Relaxed crystal structures

Na2CoF4 (Pbam), relaxed in r2SCAN+U:
{"group": "Pbam", "cell": {"a": 5.562, "b": 9.484, "c": 3.187}, "sites": [["Co", "2a", 0, 0, 0], ["Na", "4h", 0.0699, 0.3189, 0.5], ["F", "4h", 0.2302, 0.0438, 0.5], ["F", "4g", 0.3632, 0.305, 0]]}
